Relaxed point defects in MgAl4As4S (R3m)

Each is one defect in a periodic cell, named by the atoms that it adds and removes. Nearby atoms may have rearranged, and its site needn't be the most stable one. Unless it was free, the lattice is the bulk crystal's, which may come from another functional.

One Al vacancy (Al27As28Mg7S7, charge -2, atomic moments summing to 0.5 μB), relaxed in r2SCAN:
69
Lattice="-8.0217 -6.947 0 2.0054 -10.4205 0 0 -2.3157 16.4354" pbc="T T T"
Mg -6.006 -17.257 0.029
Mg -4.098 -13.962 0.023
Mg -6.02 -10.42 0.038
Mg -2.001 -10.422 0.029
Mg 0.077 -7.003 0.026
Mg -4.017 -6.939 0.031
Mg -2.011 -3.468 0.034
S -6.025 -15.043 0.866
S -4.008 -11.598 0.911
S 0.014 -11.568 0.922
S -6.016 -8.101 0.926
S -2.015 -8.106 0.925
S -4.009 -4.627 0.926
S -0.008 -4.636 0.92
Al -4.053 -11.659 3.218
Al 0.016 -11.476 3.232
Al -1.976 -8.153 3.242
Al -5.998 -7.984 3.248
Al 0.028 -4.65 3.23
Al -4.082 -4.701 3.25
As -4.171 -16.09 3.932
As -6.048 -12.843 3.988
As -1.979 -12.745 3.976
As -4.042 -9.309 3.981
As 0.098 -9.147 3.97
As -2.005 -5.799 3.98
As 0.014 -2.29 3.977
Al -3.986 -16.221 6.344
Al -6.02 -12.748 6.428
Al -2.015 -12.735 6.446
Al -0.003 -9.26 6.401
Al -2.001 -5.804 6.448
Al 0.002 -2.299 6.446
Al -4.01 -9.271 6.45
As -5.999 -17.351 7.26
As -4.005 -13.916 7.263
As -6.015 -10.427 7.277
As -1.997 -10.425 7.28
As -4.005 -6.956 7.275
As 0.007 -6.959 7.285
As -1.998 -3.478 7.262
Al -6.013 -17.367 9.728
Al -4.008 -13.899 9.73
Al -6.015 -10.422 9.748
Al -2.008 -10.424 9.748
Al -4.01 -6.952 9.74
Al 0 -6.953 9.746
Al -2.002 -3.473 9.736
As -6.006 -15.056 10.566
As -1.994 -15.056 10.558
As -4.007 -11.59 10.573
As 0.009 -11.581 10.563
As -6.011 -8.107 10.566
As -2.002 -8.111 10.569
As 0.007 -4.639 10.564
Al -2.002 -15.047 13.043
Al 0 -4.633 13.049
Al -6.017 -15.06 13.055
Al -4.014 -11.577 13.059
Al 0.007 -11.57 13.053
Al -6.027 -8.099 13.052
Al -2.014 -8.101 13.05
As -3.991 -16.204 13.861
As -6.011 -12.743 13.882
As -1.996 -12.735 13.875
As -4.012 -9.261 13.877
As -0.011 -9.255 13.864
As -2 -5.788 13.878
As 0.004 -2.331 13.866

One interstitial S atom (Al28As28Mg7S8, charge -2), relaxed in r2SCAN:
71
Lattice="-8.0217 -6.947 0 2.0054 -10.4205 0 0 -2.3157 16.4354" pbc="T T T"
S 0.03 -11.275 0.765
S -4.288 -4.762 0.767
S 0.252 -4.799 0.758
S -6.016 -15.05 0.94
S -3.941 -11.556 0.954
S -6.033 -8.168 0.954
S -2.055 -8.056 0.954
S -2.011 -3.472 2.301
Al 0.013 -11.747 3.106
Al -0.159 -4.559 3.098
Al -3.879 -4.536 3.105
Al -6.017 -15.052 3.238
Al -4.115 -11.576 3.27
Al -1.964 -8.187 3.272
Al -5.964 -8.023 3.272
As -3.932 -16.12 3.983
As -6.136 -12.722 3.982
As 0.049 -9.378 3.983
As -4.008 -9.264 4.031
As -2.143 -12.657 4.108
As -2.018 -5.951 4.11
As 0.149 -2.246 4.106
Al -4.008 -16.194 6.447
Al -6.044 -12.733 6.448
Al 0.005 -9.28 6.447
Al -2.054 -12.718 6.513
Al -4.016 -9.261 6.493
Al -2.013 -5.832 6.513
Al 0.028 -2.296 6.511
As -6.001 -17.35 7.312
As -4.043 -13.897 7.311
As -6.004 -10.436 7.319
As -1.997 -10.405 7.317
As -4.033 -6.952 7.324
As 0.01 -6.973 7.31
As -2.009 -3.478 7.274
Al -2.009 -3.478 9.736
Al -6.016 -17.358 9.769
Al -4.03 -13.903 9.764
Al -6.013 -10.429 9.771
Al -1.998 -10.409 9.768
Al 0 -6.956 9.768
Al -4.026 -6.948 9.777
As -6.021 -15.054 10.595
As -2.006 -15.05 10.57
As -3.998 -11.584 10.555
As 0.009 -11.59 10.563
As -6.016 -8.112 10.579
As -2.007 -8.103 10.586
As 0.002 -4.637 10.569
Al -2.017 -15.042 13.048
Al -4.012 -11.575 13.015
Al -0.001 -11.587 13.037
Al -6.015 -8.094 13.049
Al 0.003 -4.625 13.047
Al -6.034 -15.045 13.061
Al -2.011 -8.106 13.061
As -5.999 -12.724 13.848
As -2.015 -12.728 13.846
As -4.01 -9.278 13.848
As -2.004 -5.784 13.844
As 0.019 -2.311 13.847
As -4.022 -16.195 13.851
As -0.005 -9.286 13.853
Mg -4.103 -16.155 16.425
Mg -5.925 -12.765 16.424
Mg -2.014 -12.64 16.422
Mg 0.001 -9.368 16.426
Mg -4.086 -9.32 16.424
Mg -7.929 -9.203 16.421
Mg -2.004 -5.775 16.404

One interstitial S atom (Al28As28Mg7S8, charge -1, atomic moments summing to 0.6 μB), loosely relaxed in r2SCAN:
71
Lattice="-8.0217 -6.947 0 2.0054 -10.4205 0 0 -2.3157 16.4354" pbc="T T T"
Mg -2.125 -3.407 0.049
S 0.034 -11.287 0.776
S -4.28 -4.783 0.776
S -6.05 -15.005 0.924
S -3.995 -11.558 0.892
S -6.045 -8.153 0.933
S -2.053 -8.069 0.937
S 0.059 -4.687 0.852
S -2.148 -3.411 2.483
Al 0.101 -11.625 3.099
Al -3.953 -4.675 3.106
Al -6.016 -15.035 3.213
Al -4.119 -11.577 3.18
Al -1.961 -8.213 3.237
Al -5.93 -8.052 3.234
Al -0.181 -4.549 3.2
As -3.976 -16.16 3.997
As -6.111 -12.717 3.984
As -3.984 -9.297 4.017
As 0.06 -9.333 4.001
As -2.112 -12.682 4.057
As -2.028 -5.997 4.108
As 0.174 -2.23 4.098
Al -3.996 -16.209 6.467
Al -6.017 -12.734 6.456
Al -1.982 -12.749 6.521
Al -4.002 -9.276 6.489
Al 0.025 -9.274 6.469
Al -1.995 -5.851 6.518
Al 0.055 -2.296 6.515
As -5.989 -17.356 7.316
As -4.005 -13.898 7.284
As -5.987 -10.443 7.319
As -1.978 -10.421 7.292
As -4.016 -6.967 7.317
As 0.034 -6.97 7.311
As -1.962 -3.5 7.272
Al -1.995 -3.479 9.747
Al -6.007 -17.362 9.777
Al -4.004 -13.902 9.757
Al -6.006 -10.432 9.78
Al -1.992 -10.417 9.766
Al -4.012 -6.956 9.777
Al 0.014 -6.952 9.774
As -6.001 -15.053 10.58
As -1.99 -15.057 10.562
As -3.99 -11.59 10.554
As 0.015 -11.587 10.562
As -6.006 -8.115 10.572
As -1.991 -8.105 10.579
As 0.008 -4.639 10.579
Al -6.021 -15.044 13.049
Al -1.999 -15.048 13.044
Al -4.01 -11.583 13.019
Al 0.004 -11.579 13.04
Al -6.009 -8.099 13.038
Al -2.004 -8.095 13.062
Al -0.008 -4.63 13.063
As -4.01 -16.2 13.832
As -2.006 -12.731 13.836
As -4.003 -9.28 13.828
As 0.022 -2.307 13.839
As -6.006 -12.73 13.853
As 0.005 -9.27 13.855
As -2.007 -5.785 13.895
Mg -5.935 -19.592 16.396
Mg -4.102 -16.179 16.389
Mg -6.025 -12.759 16.421
Mg -2.025 -12.647 16.396
Mg -4.083 -9.345 16.384
Mg -0.039 -9.285 16.426

One interstitial As atom (Al28As29Mg7S7, charge +1), relaxed in r2SCAN:
71
Lattice="-8.0217 -6.947 0 2.0054 -10.4205 0 0 -2.3157 16.4354" pbc="T T T"
Mg -5.954 -10.41 0.019
Mg -3.925 -6.961 0.019
Mg 0.079 -6.935 0.022
Mg -1.878 -10.435 0.126
Mg -7.908 -6.885 0.057
Mg -1.865 -3.446 0.203
S -5.89 -14.982 0.9
S -3.941 -11.545 0.929
S -5.938 -8.102 0.926
S -1.92 -8.09 0.949
S -3.927 -4.641 0.922
S 0.163 -11.522 1.023
S 0.12 -4.647 0.987
Al -5.964 -15.025 3.192
Al -3.96 -11.561 3.221
Al -5.968 -8.099 3.222
Al -1.958 -8.078 3.235
Al -3.971 -4.619 3.215
Al 0.074 -11.545 3.291
Al 0.064 -4.624 3.265
As -5.951 -12.728 4.019
As -1.947 -12.723 4.013
As -3.956 -9.251 4.012
As 0.058 -9.222 4.027
As -5.975 -5.781 3.992
As -1.962 -5.766 4.023
As 0.064 -2.312 4.053
Al -4.005 -16.202 6.46
Al -6.008 -12.723 6.473
Al -1.987 -12.72 6.486
Al -3.991 -9.257 6.477
Al 0.02 -9.233 6.49
Al -2.002 -5.768 6.489
Al 0.018 -2.312 6.514
As -4.003 -13.885 7.245
As -5.999 -17.356 7.276
As -5.988 -10.419 7.285
As -1.979 -10.405 7.283
As -4.006 -6.942 7.263
As 0.007 -6.921 7.28
As -1.997 -3.466 7.321
Al -6.029 -17.348 9.731
Al -4.074 -13.862 9.684
Al -6.023 -10.419 9.737
Al -2.012 -10.39 9.747
Al -4.057 -6.973 9.715
Al -0.043 -6.913 9.733
Al -1.991 -3.434 9.792
As -6.064 -15.028 10.516
As -2.054 -15.044 10.459
As -4.003 -11.572 10.539
As -6.047 -8.115 10.543
As -0.001 -11.546 10.563
As -2.04 -8.073 10.554
As 0.001 -4.617 10.58
Al -2.786 -15.156 12.722
Al -6.288 -15.028 12.962
Al -4.05 -11.601 12.993
Al 0.075 -11.527 13.009
Al -6.127 -8.211 12.995
Al -2.138 -8.131 13.013
Al 0.125 -4.595 13.034
As -4.495 -16.369 13.827
As -5.963 -12.776 13.871
As -4.094 -9.274 13.873
As -0.17 -9.263 13.885
As -0.047 -2.361 13.921
As -1.928 -12.531 13.969
As -1.603 -5.943 14.065
As -1.495 -14.935 14.626
Mg -3.835 -16.124 16.344

One interstitial As atom (Al28As29Mg7S7, charge +3), relaxed in r2SCAN:
71
Lattice="-8.0217 -6.947 0 2.0054 -10.4205 0 0 -2.3157 16.4354" pbc="T T T"
Mg -4.014 -6.944 0.031
Mg -4.031 -13.913 0.102
Mg -6.001 -10.417 0.088
Mg -1.997 -10.435 0.069
Mg 1.98 -10.439 0.08
Mg -0.018 -6.933 0.103
Mg -2.012 -3.447 0.076
S -6.043 -15.07 0.92
S -4 -11.59 0.914
S -0.01 -11.577 0.927
S -6.02 -8.092 0.901
S -2.022 -8.119 0.901
S -4.005 -4.632 0.905
S -0.004 -4.608 0.911
Al -6.033 -15.06 3.225
Al -4.017 -11.578 3.218
Al -0.012 -11.576 3.236
Al -6.02 -8.097 3.211
Al -2.022 -8.115 3.21
Al -4.011 -4.634 3.214
Al -0.006 -4.622 3.218
As -6.018 -12.741 3.989
As -2.012 -12.743 3.991
As -4.017 -9.268 4
As -0.012 -9.265 4.002
As -6.017 -5.788 3.989
As -2 -5.8 3.981
As 0.003 -2.31 3.988
Al -2.029 -12.732 6.449
Al -2.008 -5.805 6.443
Al 0.007 -2.3 6.447
Al -4.021 -16.208 6.458
Al -6.019 -12.739 6.458
Al -4.018 -9.259 6.47
Al -0.003 -9.258 6.466
As -2.006 -3.474 7.205
As -6.021 -17.369 7.271
As -4.009 -13.901 7.272
As -6.024 -10.425 7.254
As -1.998 -10.426 7.255
As -4.012 -6.938 7.256
As 0.003 -6.941 7.265
Al -2.003 -3.471 9.614
Al -5.986 -17.349 9.717
Al -4.047 -13.87 9.72
Al -5.996 -10.38 9.696
Al -2.039 -10.425 9.696
Al -3.986 -6.974 9.698
Al 0.001 -6.983 9.711
As -4.021 -11.57 10.524
As -5.998 -8.09 10.523
As -1.993 -8.122 10.523
As -6.015 -15.056 10.569
As -2.019 -15.064 10.572
As 0.007 -11.557 10.571
As 0.027 -4.641 10.551
As -1.991 -3.487 12.375
Al -3.977 -11.51 12.949
Al -2.062 -8.09 12.948
Al -6.026 -15.053 13.018
Al -6 -8.147 12.951
Al -2.27 -15.179 13.079
Al -0.011 -11.303 13.081
Al 0.25 -4.769 13.072
As -1.991 -12.763 13.849
As -5.819 -12.784 13.936
As -4.006 -9.242 13.876
As -2.011 -5.741 13.852
As -0.029 -2.354 13.859
As -4.159 -16.328 13.954
As -0.043 -9.086 13.954

One interstitial As atom (Al28As29Mg7S7, charge -1), relaxed in r2SCAN:
71
Lattice="-8.0217 -6.947 0 2.0054 -10.4205 0 0 -2.3157 16.4354" pbc="T T T"
Mg 0.004 -6.975 0.004
Mg -1.928 -10.611 0.195
Mg -2.177 -3.377 0.209
S 0.463 -11.357 0.627
S -4.234 -11.544 0.8
S -4.141 -4.896 0.79
S -5.965 -14.969 0.913
S -5.928 -8.189 0.894
S -1.931 -8.216 0.926
S -0.155 -4.656 0.897
As -1.522 -12.505 2.481
Al 0.43 -11.358 2.943
Al -4.013 -11.619 3.099
Al -4.087 -4.691 3.098
Al -5.964 -15.01 3.208
Al -5.938 -8.218 3.182
Al -1.963 -8.122 3.203
Al -0.094 -4.659 3.176
As -6.083 -12.689 3.956
As -3.914 -9.337 3.993
As 0.077 -9.212 4.014
As -6.042 -5.928 3.951
As -2.072 -5.791 3.974
As 0.088 -2.365 3.995
As -2.744 -13.21 4.48
Al -3.979 -16.226 6.434
Al -5.994 -12.735 6.437
Al -1.999 -5.791 6.443
Al -3.969 -9.286 6.466
Al 0.057 -9.263 6.478
Al 0.052 -2.314 6.466
Al -1.968 -12.73 6.689
As -5.974 -17.381 7.29
As -5.969 -10.436 7.291
As -1.947 -10.389 7.332
As -3.975 -6.96 7.266
As 0.022 -6.943 7.265
As -1.932 -3.49 7.303
As -4.025 -13.936 7.354
Al 0.019 -6.953 9.748
Al -3.971 -6.946 9.744
Al -5.998 -17.391 9.769
Al -4.013 -13.936 9.812
Al -5.983 -10.448 9.776
Al -1.977 -10.412 9.806
Al -1.972 -3.487 9.778
As -5.965 -8.115 10.518
As -6.017 -15.086 10.585
As -1.969 -15.066 10.585
As -3.97 -11.613 10.582
As 0.022 -11.599 10.594
As -1.973 -8.094 10.596
As 0.027 -4.652 10.581
Al -5.959 -8.103 12.979
Al -6.013 -15.076 13.058
Al -1.967 -15.053 13.079
Al -3.972 -11.622 13.064
Al 0.005 -11.601 13.089
Al -1.982 -8.078 13.09
Al -0.006 -4.647 13.066
As -3.983 -16.228 13.831
As -6.011 -12.754 13.825
As -3.977 -9.297 13.812
As -7.943 -9.247 13.758
As 0.015 -9.282 13.879
As -1.978 -12.766 13.97
As -1.992 -5.786 13.976
Mg -7.635 -9.059 16.269
Mg -3.979 -16.169 16.401
Mg -6.224 -12.753 16.364
Mg -3.921 -9.476 16.356

One interstitial As atom (Al28As29Mg7S7, charge -3), relaxed in r2SCAN:
71
Lattice="-8.0217 -6.947 0 2.0054 -10.4205 0 0 -2.3157 16.4354" pbc="T T T"
Mg -2.031 -10.323 0.028
Mg -4.03 -14.298 0.132
Mg -5.954 -11.386 0.101
Mg -4.453 -7.017 0.23
S -6.324 -13.841 0.779
S -5.772 -9.057 0.797
S -0.033 -11.48 0.876
S -2.188 -8.048 0.937
S -0.319 -4.385 0.928
S -3.651 -11.854 0.959
S -3.846 -4.686 1.036
As -6.831 -6.136 1.323
Al -5.858 -14.997 2.878
Al -6.072 -7.878 2.877
Al -3.945 -11.512 3.191
Al 0.05 -11.495 3.171
Al -1.997 -8.062 3.223
Al 0.005 -4.533 3.182
Al -4.001 -4.595 3.323
As 0.099 -9.155 3.909
As -5.969 -12.696 3.957
As -4.052 -9.154 3.951
As 0.07 -2.208 3.966
As -1.933 -12.657 4.057
As -1.945 -5.746 4.061
As -3.95 -16.105 4.259
Al -5.965 -12.674 6.422
Al -3.988 -9.198 6.413
Al 0.067 -9.202 6.39
Al 0.053 -2.236 6.427
Al -1.957 -12.673 6.501
Al -1.957 -5.751 6.504
Al -3.931 -16.111 6.622
As -5.979 -17.318 7.322
As -5.976 -10.37 7.281
As -1.957 -10.343 7.272
As 0.068 -6.915 7.283
As -1.943 -3.422 7.299
As -3.969 -13.785 7.376
As -3.945 -6.922 7.357
Al 0.011 -6.979 9.749
Al -6.026 -17.386 9.775
Al -4.015 -13.85 9.817
Al -6.012 -10.418 9.753
Al -2.009 -10.415 9.76
Al -4.005 -6.957 9.795
Al -1.997 -3.479 9.767
As 0.015 -4.672 10.547
As -6.003 -15.078 10.585
As -2.007 -15.053 10.589
As -4.015 -11.55 10.646
As -0.008 -11.595 10.598
As -6.015 -8.12 10.6
As -2.006 -8.115 10.601
Al -0.017 -4.729 13.023
Al -6.054 -15.135 13.064
Al -2.069 -15.102 13.073
Al -0.052 -11.65 13.09
Al -6.055 -8.173 13.096
Al -2.089 -8.167 13.08
Al -4.089 -11.613 13.15
As -0.077 -9.319 13.835
As -0.04 -2.432 13.831
As -4.037 -16.287 13.924
As -6.064 -12.867 13.929
As -2.056 -12.787 13.888
As -2.05 -5.832 13.855
As -4.07 -9.307 14.002
Mg -7.773 -10.194 16.291
Mg -0.475 -8.973 16.368
Mg -2.248 -5.611 16.429

One interstitial As atom (Al28As29Mg7S7, charge +2, atomic moments summing to 0.5 μB), relaxed in r2SCAN:
71
Lattice="-8.0217 -6.947 0 2.0054 -10.4205 0 0 -2.3157 16.4354" pbc="T T T"
Mg -3.912 -13.851 0.049
Mg 0.06 -6.959 0.045
Mg -1.931 -10.461 0.108
Mg -5.976 -10.406 0.062
Mg -3.946 -6.968 0.062
Mg -7.935 -6.91 0.069
Mg -1.872 -3.482 0.244
S -5.93 -15.016 0.921
S -3.972 -11.553 0.936
S -5.958 -8.102 0.934
S -1.94 -8.127 0.926
S -3.944 -4.655 0.942
S 0.117 -11.542 0.989
S 0.108 -4.672 0.985
Al -5.973 -15.036 3.224
Al -3.972 -11.564 3.238
Al -5.974 -8.101 3.232
Al -1.964 -8.099 3.23
Al -3.975 -4.628 3.243
Al 0.058 -11.551 3.28
Al 0.052 -4.633 3.272
As -5.964 -12.733 4.02
As -1.956 -12.725 4.008
As -3.964 -9.256 4.014
As 0.048 -9.236 4.032
As -5.979 -5.788 4.007
As -1.965 -5.788 4.02
As 0.054 -2.314 4.032
Al -4 -16.204 6.471
Al -6.015 -12.719 6.472
Al -1.983 -12.717 6.477
Al -3.991 -9.259 6.479
Al 0.019 -9.242 6.5
Al -1.995 -5.782 6.488
Al 0.026 -2.303 6.495
As -4.006 -13.876 7.221
As -5.994 -17.355 7.284
As -5.99 -10.416 7.286
As -1.983 -10.41 7.29
As -3.998 -6.947 7.268
As 0.014 -6.929 7.291
As -1.981 -3.465 7.275
Al -4.063 -13.848 9.645
Al -6.01 -17.344 9.733
Al -6.022 -10.41 9.736
Al -2.006 -10.391 9.747
Al -4.029 -6.987 9.716
Al -0.017 -6.917 9.743
Al -1.961 -3.419 9.725
As -2.015 -15.033 10.356
As -6.024 -15.027 10.542
As 0.01 -11.55 10.54
As -4.003 -11.569 10.556
As -6.022 -8.103 10.554
As -2.011 -8.08 10.569
As 0.002 -4.611 10.572
Al -2.77 -14.76 12.563
Al -6.222 -15 12.989
Al -4.14 -11.556 13.005
Al 0.086 -11.566 12.969
Al -6.037 -8.158 12.994
Al -2.065 -8.171 13.015
Al 0.081 -4.536 13.018
As -4.253 -16.247 13.843
As -6.036 -12.749 13.912
As -1.979 -12.672 13.855
As -4.043 -9.265 13.909
As -0.086 -9.312 13.895
As 0.006 -2.29 13.921
As -1.663 -5.926 14.048
As -1.646 -15.113 14.677

One interstitial As atom (Al28As29Mg7S7, charge -2, atomic moments summing to 0.5 μB), relaxed in r2SCAN:
71
Lattice="-8.0217 -6.947 0 2.0054 -10.4205 0 0 -2.3157 16.4354" pbc="T T T"
Mg -2.013 -10.316 0.013
Mg -4.022 -14.251 0.127
Mg -5.939 -11.365 0.094
Mg -4.385 -7.017 0.16
S -6.335 -13.859 0.755
S -5.729 -8.994 0.827
S -0.016 -11.475 0.883
S -2.164 -8.042 0.934
S -0.294 -4.345 0.923
S -3.653 -11.832 0.962
S -3.86 -4.698 1.004
As -4.898 -16.511 1.454
Al -5.977 -14.902 2.891
Al -6.076 -8.009 2.931
Al -3.934 -11.521 3.198
Al 0.047 -11.475 3.176
Al -2.011 -8.055 3.219
Al -0.006 -4.527 3.181
Al -3.949 -4.569 3.284
As 0.071 -9.145 3.932
As -5.979 -12.655 3.973
As -4.04 -9.176 3.98
As 0.034 -2.222 3.997
As -3.944 -16.077 4.126
As -1.92 -12.656 4.055
As -1.942 -5.747 4.056
Al -5.981 -12.692 6.438
Al -3.989 -9.23 6.442
Al 0.041 -9.213 6.412
Al -1.957 -12.7 6.502
Al -1.965 -5.764 6.506
Al 0.038 -2.268 6.458
Al -3.964 -16.184 6.554
As -5.997 -17.339 7.31
As -3.978 -13.846 7.318
As -5.983 -10.391 7.294
As -1.963 -10.378 7.287
As -3.963 -6.938 7.329
As 0.053 -6.926 7.296
As -1.954 -3.447 7.314
Al -6.024 -17.385 9.779
Al -4.015 -13.877 9.785
Al -6.011 -10.426 9.766
Al -2.005 -10.428 9.775
Al -4.017 -6.957 9.783
Al 0.009 -6.974 9.767
Al -1.999 -3.485 9.786
As -6.002 -15.077 10.584
As -2.01 -15.06 10.584
As -4.013 -11.575 10.624
As 0.003 -11.599 10.61
As -6.017 -8.123 10.596
As -2.014 -8.116 10.581
As 0.016 -4.665 10.569
Al -0.003 -4.706 13.047
Al -6.043 -15.12 13.067
Al -2.062 -15.093 13.069
Al -4.074 -11.619 13.13
Al -0.033 -11.635 13.104
Al -6.043 -8.156 13.09
Al -2.076 -8.149 13.056
As -0.07 -9.297 13.823
As -2.04 -5.82 13.849
As -4.028 -16.276 13.928
As -6.049 -12.85 13.947
As -2.04 -12.779 13.88
As -0.013 -2.406 13.889
As -4.055 -9.302 13.963
Mg -7.754 -10.241 16.33
Mg -0.488 -8.933 16.34
Mg -2.248 -5.607 16.41

One interstitial Al atom (Al29As28Mg7S7, charge +3), relaxed in r2SCAN:
71
Lattice="-8.0217 -6.947 0 2.0054 -10.4205 0 0 -2.3157 16.4354" pbc="T T T"
Mg -6.026 -10.414 0.026
Mg -1.991 -10.415 0.021
Mg -4.012 -6.964 0.022
Mg -0.012 -6.942 0.022
Mg -1.995 -3.471 0.027
Mg 0.002 -0.009 0.027
Mg -4.009 -13.896 0.101
S -6.016 -15.049 0.882
S -4.008 -11.579 0.872
S 0.003 -11.58 0.895
S -6.018 -8.105 0.902
S -2.005 -8.107 0.896
S -4.009 -4.637 0.879
S 0.002 -4.634 0.898
Al -6.02 -15.048 3.187
Al -4.01 -11.578 3.176
Al -0.005 -11.577 3.186
Al -6.022 -8.106 3.194
Al -2.009 -8.108 3.186
Al -4.015 -4.632 3.184
Al -0.004 -4.63 3.187
As -6.01 -12.733 3.965
As -2.003 -12.741 3.966
As -4.01 -9.269 3.967
As 0.004 -9.264 3.969
As -6.015 -5.79 3.969
As -2.003 -5.794 3.965
As -0.003 -2.32 3.974
Al -4.015 -16.207 6.425
Al -6.02 -12.722 6.423
Al -2.007 -12.723 6.423
Al -4.007 -9.272 6.423
Al -0.012 -9.262 6.425
Al -1.997 -5.792 6.42
Al -0.015 -2.324 6.428
As -6.016 -17.372 7.214
As -4.009 -13.89 7.215
As -6.017 -10.409 7.245
As -2.002 -10.42 7.24
As -4.004 -6.951 7.209
As 0.016 -6.95 7.241
As -2.017 -3.486 7.244
Al -6.107 -17.414 9.633
Al -4.014 -13.785 9.635
Al -3.911 -7.004 9.628
Al -6.021 -10.519 9.674
Al -2.003 -10.422 9.683
Al -0.084 -6.892 9.669
Al -1.923 -3.426 9.671
As -6.001 -15.057 10.549
As -6.002 -8.092 10.548
As -2.01 -15.068 10.55
As -0.026 -11.59 10.568
As -3.997 -11.542 10.567
As -1.968 -8.134 10.564
As 0.002 -4.634 10.583
Al -4.002 -16.21 11.415
Al -4.007 -11.576 13.044
Al 0.003 -11.568 13.045
Al -2.007 -8.099 13.042
Al -6.142 -14.971 13.116
Al -1.88 -14.977 13.121
Al -6.012 -8.243 13.118
Al -0.001 -4.626 13.07
As -4.004 -16.204 13.819
As -6.003 -12.696 13.878
As -1.996 -12.699 13.873
As -3.972 -9.278 13.873
As -0.023 -9.275 13.874
As -1.971 -5.81 13.879
As -0.025 -2.325 13.878

S in place of one Mg atom (Al28As28Mg6S8, charge -2), relaxed in r2SCAN:
70
Lattice="-8.0217 -6.947 0 2.0054 -10.4205 0 0 -2.3157 16.4354" pbc="T T T"
Mg -3.905 -13.835 0.118
Mg -5.896 -10.326 0.077
Mg -3.963 -6.942 0.096
Mg 0.146 -6.858 0.06
S -5.921 -14.921 0.946
S -3.92 -11.488 0.899
S -5.919 -8.069 0.945
S -1.858 -8.065 0.899
S -3.887 -4.626 0.9
S 0.069 -4.515 0.904
S -0.62 -11.925 1.367
Al -5.959 -14.999 3.154
Al -3.956 -11.548 3.156
Al -5.957 -8.067 3.151
Al -1.936 -8.102 3.181
Al -3.964 -4.594 3.157
Al 0.034 -4.578 3.191
Al -0.025 -11.594 3.417
As -5.979 -12.694 4.012
As -3.954 -9.236 3.998
As 0.068 -9.231 4.033
As -5.968 -5.761 3.999
As -1.957 -5.777 3.992
As 0.066 -2.286 4.043
As -2.048 -12.767 4.168
Al -4.006 -9.261 6.446
Al -4.01 -16.209 6.453
Al -6.023 -12.726 6.468
Al 0.005 -9.262 6.476
Al -2.017 -5.797 6.458
Al 0.004 -2.319 6.488
Al -2.074 -12.777 6.567
As -6.004 -17.372 7.298
As -6.004 -10.415 7.296
As -2.014 -10.427 7.278
As -4.017 -6.959 7.297
As -0.006 -6.955 7.279
As -2.012 -3.49 7.288
As -4.068 -13.928 7.354
Al -2.067 -10.432 9.729
Al -0.038 -7.001 9.738
Al -2.049 -3.512 9.746
Al -6.037 -17.384 9.767
Al -4.077 -13.925 9.802
Al -6.04 -10.436 9.756
Al -4.051 -6.976 9.775
As -0.05 -11.593 10.48
As -0.022 -4.686 10.487
As -6.064 -15.09 10.614
As -2.05 -15.081 10.568
As -4.052 -11.601 10.576
As -6.054 -8.139 10.624
As -2.041 -8.145 10.577
Al -0.145 -11.583 12.933
Al -0.074 -4.767 12.936
Al -2.059 -15.09 13.049
Al -6.073 -15.093 13.099
Al -4.109 -11.608 13.06
Al -2.059 -8.173 13.068
Al -6.027 -8.109 13.141
As -0.131 -2.404 13.57
As -2.093 -12.763 13.799
As -2.062 -5.864 13.805
As -4.049 -16.223 13.926
As -6.095 -12.769 13.894
As -4.047 -9.319 13.918
As -0.047 -9.324 13.891
S 1.139 -13.231 15.66
Mg -1.301 -12.587 16.244
Mg -1.565 -5.256 16.25

S in place of one Mg atom (Al28As28Mg6S8, charge -1, atomic moments summing to 0.6 μB), relaxed in r2SCAN:
70
Lattice="-8.0217 -6.947 0 2.0054 -10.4205 0 0 -2.3157 16.4354" pbc="T T T"
Mg -1.86 -10.441 0.008
Mg 0.106 -7.091 0.003
Mg -3.952 -13.879 0.062
Mg -6 -10.4 0.077
Mg -4.05 -7.027 0.069
Mg -1.962 -3.533 0.056
S -3.95 -11.55 0.919
S -5.99 -8.15 0.947
S -1.964 -8.128 0.918
S -3.982 -4.694 0.935
S 0.037 -4.712 0.92
S -5.906 -14.902 1.019
S -0.116 -11.761 1.03
Al -5.981 -15.045 3.229
Al -3.992 -11.587 3.204
Al -0.009 -11.63 3.237
Al -5.999 -8.133 3.159
Al -1.982 -8.137 3.204
Al -4.009 -4.658 3.22
Al 0.02 -4.655 3.205
As -3.991 -9.277 4.016
As 0.03 -9.29 4.011
As -5.997 -5.827 4.03
As -1.985 -5.817 4.006
As 0.023 -2.345 4.021
As -2.015 -12.774 4.056
As -5.991 -12.735 4.051
Al -4.01 -16.22 6.481
Al -2.029 -12.754 6.505
Al -6.017 -12.729 6.504
Al -4.021 -9.266 6.466
Al -0.003 -9.271 6.468
Al -2.007 -5.799 6.47
Al -0.002 -2.329 6.476
As -6.014 -17.379 7.288
As -4.021 -13.912 7.32
As -6.016 -10.418 7.313
As -2.019 -10.421 7.27
As -4.004 -6.955 7.292
As 0.001 -6.959 7.291
As -2.007 -3.489 7.289
Al -2.059 -10.392 9.723
Al -6.039 -17.352 9.754
Al -4.031 -13.89 9.782
Al -6.029 -10.415 9.775
Al -0.019 -6.959 9.757
Al -4.017 -6.934 9.755
Al -2.035 -3.47 9.753
As -0.055 -11.552 10.473
As -2.017 -15.051 10.581
As -6.027 -15.05 10.588
As -4.027 -11.572 10.582
As -6.023 -8.09 10.561
As -2.024 -8.098 10.587
As -0.016 -4.639 10.551
Al -0.126 -11.503 12.928
Al -5.934 -8.043 13.031
Al -0.012 -4.726 13.023
Al -6.029 -15.046 13.067
Al -2.019 -15.032 13.06
Al -4.04 -11.57 13.062
Al -2.021 -8.089 13.075
As -0.066 -2.273 13.476
As -4.01 -16.191 13.901
As -6.023 -12.738 13.906
As -2.026 -12.721 13.856
As -4.01 -9.265 13.904
As -0.011 -9.25 13.857
As -2.025 -5.781 13.898
S 1.464 -12.462 15.61
